Relaxed structures from a DFT study of the aqueous equilibrium [ScF2(H2O)4]⁺ + F⁻ ⇌ [ScF3(H2O)3] + H2O

They can include metastable forms and fragments. Learned potentials proposed many of the starting structures.

A dissolved species (3 F, 6 H, 3 O and 1 Sc atoms, singlet), relaxed in B3LYP-D4 in a continuum of water:
13
pbc="F F F"
Sc -0.657 -0.505 -0.583
F -0.263 -2.33 -1.099
F -1.228 0.209 -2.292
F -2.382 -0.767 0.26
O 1.415 0.189 -1.18
O -0.683 1.553 0.371
O 0.476 -0.999 1.324
H 1.51 0.981 -1.733
H 0.15 2.033 0.508
H 0.399 -1.902 1.672
H 0.364 -0.411 2.087
H -1.21 1.699 1.173
H 2.11 0.25 -0.506

A dissolved species (3 F, 8 H, 4 O and 1 Sc atoms, singlet), relaxed in B3LYP-D4 in a continuum of water:
16
pbc="F F F"
Sc 0.447 0.339 0.194
F 0.631 1.156 -1.612
F -0.525 0.694 1.893
F 2.293 0.31 0.792
O 0.52 2.643 0.525
O -1.67 -0.037 -0.558
O 0.197 -1.714 1.288
O 1.036 -1.381 -1.287
H 0.344 3.144 -0.287
H -0.134 2.941 1.177
H -1.811 -0.336 -1.47
H -2.289 -0.549 -0.013
H -0.126 -2.524 0.862
H -0.42 -1.532 2.016
H 0.98 -0.952 -2.157
H 0.526 -2.203 -1.365

A dissolved species (3 F, 4 H, 2 O and 1 Sc atoms, singlet), relaxed in B3LYP-D4 in a continuum of water:
10
pbc="F F F"
Sc 0.405 -0.883 0.147
F 1.485 -0.839 1.727
F 1.649 -1.686 -1.087
F -0.944 -2.239 0.168
O -1.052 0.467 1.196
O 0.312 0.751 -1.294
H -1.92 0.637 0.793
H -0.747 1.324 1.535
H 0.912 0.851 -2.051
H -0.1 1.615 -1.134

A dissolved species (3 F, 6 H, 3 O and 1 Sc atoms, singlet), relaxed in B3LYP-D4 in a continuum of water:
13
pbc="F F F"
Sc -0.662 -0.553 -0.605
F 0.031 -2.128 -1.499
F -1.493 0.344 -2.108
F -2.24 -1.318 0.218
O 1.36 0.362 -1.064
O -0.932 1.414 0.484
O 0.397 -1.084 1.328
H 1.672 1.126 -0.554
H -0.403 1.611 1.275
H -0.105 -1.16 2.156
H 1.229 -0.641 1.56
H -0.985 2.244 -0.016
H 2.13 -0.219 -1.174

A dissolved species (3 F, 6 H, 3 O and 1 Sc atoms, singlet), relaxed in B3LYP-D4 in a continuum of water:
13
pbc="F F F"
Sc -0.668 -0.545 -0.611
F 0.015 -2.12 -1.511
F -1.49 0.369 -2.109
F -2.252 -1.303 0.208
O 1.359 0.362 -1.067
O -0.93 1.413 0.499
O 0.386 -1.105 1.32
H 1.666 1.136 -0.569
H -0.423 1.579 1.31
H -0.11 -1.111 2.154
H 1.247 -0.708 1.525
H -0.932 2.251 0.01
H 2.132 -0.219 -1.159

A dissolved species with 12 outer waters (3 F, 30 H, 15 O and 1 Sc atoms, singlet), relaxed in B3LYP-D4 in a continuum of water:
49
pbc="F F F"
Sc -1.521 -1.044 -0.27
F -0.834 -2.709 -1.055
F -2.518 -0.462 -1.858
F -3.077 -1.803 0.672
O 0.326 -0.109 -0.977
O -1.853 1.002 0.621
O -0.446 -1.447 1.652
H 0.485 0.864 -0.938
H -1.063 1.315 1.134
H -1.054 -1.351 2.428
H 0.404 -0.981 1.858
H -2.001 1.715 -0.05
H 1.196 -0.532 -0.758
O 1.964 -0.258 1.985
H 2.38 -0.562 1.14
H 2.542 -0.556 2.703
O 3.434 -0.132 -2.835
H 4.115 0.554 -2.769
H 2.635 0.334 -3.181
O 1.634 -3.705 -0.636
H 1.5 -3.917 0.315
H 0.744 -3.381 -0.905
O -1.441 1.352 -3.522
H -1.809 0.592 -3.017
H -1.603 2.099 -2.909
O 0.784 2.589 -0.708
H 1.619 2.995 -0.983
H 0.792 2.554 0.278
O -2.59 -1.394 3.315
H -2.878 -0.455 3.369
H -2.968 -1.684 2.457
O 1.275 1.217 -3.916
H 0.298 1.225 -3.747
H 1.365 1.293 -4.878
O 0.784 -3.986 2.02
H 0.301 -3.135 1.934
H 1.425 -3.835 2.731
O 2.735 -1.222 -0.429
H 2.453 -2.163 -0.564
H 3.093 -0.885 -1.287
O -1.827 2.998 -1.269
H -2.206 3.874 -1.106
H -0.856 3.082 -1.113
O 0.377 1.945 1.885
H 1.021 1.213 2.043
H 0.346 2.472 2.696
O -3.456 1.237 2.929
H -2.972 1.233 2.074
H -3.052 1.955 3.439

A dissolved species with 12 outer waters (3 F, 34 H, 17 O and 1 Sc atoms, singlet), relaxed in B3LYP-D4 in a continuum of water:
55
pbc="F F F"
Sc -0.077 -0.198 -0.216
F 1.293 -1.584 -0.604
F -0.814 -0.166 -2.042
F -1.203 -1.837 0.165
O 1.801 0.969 -1.032
O -0.69 2.028 -0.304
O 1.151 0.068 1.722
H 1.702 1.901 -1.309
H -1.671 2.017 -0.455
H 0.819 -0.658 2.303
H 0.885 0.932 2.125
H -0.296 2.548 -1.047
H 2.581 0.917 -0.431
O -0.014 -2.279 2.63
H -0.44 -2.302 1.746
H 0.763 -2.891 2.579
O -1.614 0.343 1.459
H -1.496 1.097 2.052
H -2.336 -0.211 1.841
O 0.159 1.193 -4.106
H -0.298 0.688 -3.391
H 1.06 0.795 -4.108
O 0.262 2.585 2.251
H 0.911 3.299 2.34
H -0.044 2.615 1.316
O -3.758 -1.061 -0.361
H -4.03 -1.084 0.577
H -2.836 -1.4 -0.306
O -3.701 -1.094 2.503
H -3.27 -1.773 3.084
H -4.243 -0.551 3.094
O 2.598 -0.016 -3.536
H 2.412 0.268 -2.612
H 3.415 0.446 -3.78
O -2.302 -2.917 3.974
H -2.231 -2.678 4.911
H -1.408 -2.73 3.59
O 3.714 0.414 0.885
H 2.887 0.28 1.405
H 4.224 1.084 1.364
O 2.251 -3.816 2.46
H 2.794 -3.31 1.801
H 2.764 -3.795 3.282
O -3.343 1.676 -0.882
H -3.51 0.72 -0.69
H -3.983 2.155 -0.335
O 3.529 -2.427 0.48
H 2.695 -2.153 0.023
H 3.909 -1.57 0.751
O 0.711 3.176 -2.313
H 0.501 2.611 -3.099
H 0.7 4.098 -2.611
O -1.06 0.848 -6.556
H -1.201 1.74 -6.908
H -0.625 0.99 -5.681
